Relaxed structures from a DFT study of Pt on Si's site next to interstitial H in Si (Fd-3m)

They can include metastable forms, forms that only their symmetry keeps from distorting, and reference structures, such as a clean host or a free molecule. Many lattices were held, and may come from another functional. Learned potentials proposed many of the starting structures, and made any amorphous part.

A supercell with the defect (1 H, 1 Pt and 215 Si atoms, charge +1), relaxed in r2SCAN:
217
Lattice="16.3327 0 0 0 0 16.3327 0 -16.3327 0" pbc="T T T"
Pt 14.46 -2.004 0.643
Si 6.122 -15.656 0.678
Si 11.616 -15.679 0.664
Si 0.66 -15.637 0.692
Si 3.396 -12.934 0.676
Si 8.856 -12.942 0.671
Si 14.289 -12.917 0.671
Si 0.684 -10.207 0.68
Si 6.127 -10.21 0.677
Si 11.562 -10.208 0.68
Si 3.398 -7.481 0.682
Si 8.85 -7.479 0.686
Si 14.288 -7.496 0.688
Si 0.646 -4.761 0.705
Si 6.122 -4.76 0.683
Si 11.594 -4.764 0.711
Si 3.39 -2.041 0.68
Si 8.854 -2.043 0.682
Si 4.752 -14.302 2.034
Si 10.23 -14.306 2.033
Si 15.64 -14.275 2.042
Si 2.043 -11.571 2.038
Si 7.487 -11.582 2.039
Si 12.929 -11.565 2.038
Si 10.198 -8.854 2.043
Si 15.655 -8.853 2.045
Si 4.765 -8.848 2.044
Si 7.482 -6.124 2.043
Si 4.756 -3.402 2.04
Si 10.206 -3.409 2.048
Si 2.005 -0.702 2.034
Si 7.486 -0.685 2.037
Si 12.964 -0.741 2.029
Si 12.927 -6.154 2.064
Si 2.034 -6.125 2.056
Si 15.541 -3.473 2.111
Si 3.382 -15.664 3.391
Si 8.86 -15.664 3.39
Si 14.315 -15.678 3.391
Si 0.683 -12.927 3.404
Si 6.121 -12.943 3.394
Si 11.574 -12.936 3.394
Si 3.408 -10.215 3.401
Si 8.841 -10.219 3.401
Si 14.289 -10.211 3.404
Si 0.682 -7.498 3.411
Si 6.126 -7.49 3.405
Si 11.554 -7.505 3.414
Si 3.403 -4.768 3.407
Si 8.842 -4.77 3.408
Si 0.646 -2.067 3.399
Si 11.593 -2.072 3.403
Si 6.122 -2.044 3.399
Si 14.273 -4.844 3.482
Si 2.038 -14.296 4.759
Si 7.491 -14.3 4.752
Si 12.923 -14.307 4.752
Si 4.769 -11.577 4.759
Si 10.207 -11.577 4.759
Si 15.652 -11.569 4.762
Si 2.05 -8.856 4.765
Si 7.485 -8.853 4.765
Si 12.928 -8.856 4.769
Si 15.663 -6.17 4.809
Si 4.767 -6.129 4.768
Si 10.203 -6.131 4.769
Si 2.034 -3.418 4.764
Si 7.482 -3.404 4.763
Si 12.927 -3.425 4.793
Si 4.755 -0.685 4.753
Si 10.219 -0.687 4.755
Si 15.655 -0.694 4.776
Si 0.684 -15.655 6.127
Si 6.125 -15.658 6.111
Si 11.57 -15.661 6.121
Si 3.405 -12.935 6.118
Si 8.843 -12.936 6.117
Si 14.296 -12.941 6.114
Si 0.682 -10.211 6.125
Si 6.124 -10.212 6.124
Si 11.564 -10.216 6.123
Si 3.404 -7.489 6.127
Si 8.843 -7.491 6.13
Si 14.284 -7.508 6.146
Si 0.682 -4.773 6.137
Si 6.126 -4.766 6.128
Si 11.554 -4.776 6.144
Si 3.398 -2.044 6.12
Si 8.85 -2.047 6.118
Si 14.287 -2.049 6.135
Si 4.772 -14.293 7.475
Si 10.203 -14.294 7.478
Si 15.653 -14.292 7.481
Si 2.048 -11.57 7.479
Si 7.488 -11.571 7.483
Si 12.926 -11.575 7.478
Si 15.656 -8.85 7.489
Si 4.766 -8.848 7.487
Si 10.208 -8.849 7.488
Si 2.05 -6.126 7.495
Si 7.486 -6.126 7.491
Si 12.928 -6.131 7.495
Si 4.765 -3.405 7.487
Si 10.198 -3.404 7.493
Si 15.655 -3.406 7.492
Si 2.046 -0.682 7.484
Si 7.486 -0.683 7.476
Si 12.928 -0.683 7.489
Si 3.413 -15.652 8.837
Si 8.841 -15.653 8.84
Si 14.289 -15.649 8.841
Si 0.683 -12.926 8.837
Si 6.126 -12.93 8.842
Si 11.562 -12.931 8.838
Si 3.403 -10.208 8.846
Si 8.846 -10.208 8.847
Si 14.289 -10.196 8.835
Si 0.682 -7.486 8.849
Si 14.289 -4.765 8.849
Si 0.684 -2.042 8.845
Si 6.127 -2.038 8.849
Si 11.563 -2.042 8.847
Si 6.124 -7.485 8.851
Si 11.564 -7.485 8.854
Si 3.408 -4.762 8.854
Si 8.841 -4.762 8.858
Si 2.056 -14.284 10.189
Si 7.484 -14.29 10.205
Si 12.928 -14.284 10.196
Si 4.768 -11.566 10.204
Si 10.207 -11.567 10.206
Si 15.66 -11.537 10.175
Si 2.048 -8.84 10.209
Si 7.488 -8.844 10.209
Si 12.927 -8.839 10.213
Si 4.769 -6.121 10.216
Si 10.207 -6.12 10.216
Si 15.652 -6.124 10.208
Si 2.043 -3.399 10.209
Si 7.487 -3.4 10.221
Si 12.929 -3.4 10.203
Si 4.764 -0.678 10.209
Si 10.205 -0.676 10.203
Si 15.655 -0.675 10.197
Si 0.687 -15.637 11.543
Si 14.28 -12.871 11.509
Si 6.125 -15.651 11.569
Si 11.563 -15.643 11.558
Si 3.406 -12.925 11.564
Si 8.844 -12.927 11.566
Si 0.683 -10.198 11.564
Si 6.126 -10.204 11.568
Si 11.563 -10.199 11.57
Si 3.405 -7.479 11.574
Si 8.843 -7.478 11.574
Si 14.296 -7.475 11.579
Si 0.683 -4.766 11.565
Si 6.121 -4.755 11.582
Si 11.574 -4.756 11.575
Si 3.396 -2.037 11.572
Si 8.856 -2.032 11.58
Si 14.289 -2.033 11.555
Si 15.685 -14.184 12.823
Si 4.762 -14.288 12.927
Si 10.206 -14.288 12.926
Si 2.056 -11.551 12.923
Si 7.484 -11.566 12.929
Si 12.928 -11.557 12.922
Si 4.772 -8.836 12.932
Si 10.203 -8.839 12.932
Si 15.653 -8.843 12.931
Si 2.038 -6.12 12.935
Si 7.491 -6.113 12.939
Si 12.923 -6.113 12.946
Si 4.752 -3.396 12.94
Si 10.23 -3.394 12.945
Si 15.64 -3.403 12.913
Si 2.031 -0.663 12.925
Si 7.485 -0.678 12.934
Si 12.945 -0.657 12.912
Si 14.315 -15.504 14.142
Si 3.399 -15.651 14.29
Si 8.851 -15.652 14.29
Si 0.687 -12.904 14.276
Si 6.125 -12.93 14.29
Si 11.563 -12.92 14.282
Si 3.413 -10.198 14.29
Si 8.841 -10.201 14.291
Si 14.289 -10.203 14.288
Si 0.684 -7.488 14.293
Si 6.125 -7.473 14.297
Si 11.57 -7.483 14.3
Si 3.382 -4.752 14.303
Si 8.86 -4.752 14.302
Si 14.315 -4.753 14.316
Si 0.661 -2.054 14.275
Si 6.122 -2.04 14.295
Si 11.616 -2.025 14.317
Si 15.651 -0.516 15.486
Si 2.031 -14.287 15.635
Si 7.485 -14.295 15.649
Si 12.945 -14.274 15.629
Si 4.764 -11.57 15.649
Si 10.205 -11.565 15.648
Si 15.656 -11.559 15.646
Si 12.928 -8.85 15.655
Si 2.046 -8.845 15.654
Si 7.486 -8.838 15.654
Si 4.755 -6.115 15.656
Si 10.22 -6.116 15.659
Si 15.655 -6.137 15.666
Si 2.006 -3.396 15.673
Si 7.486 -3.399 15.656
Si 12.965 -3.39 15.712
Si 4.756 -0.681 15.653
Si 10.215 -0.681 15.652
H 13.972 -0.865 15.835
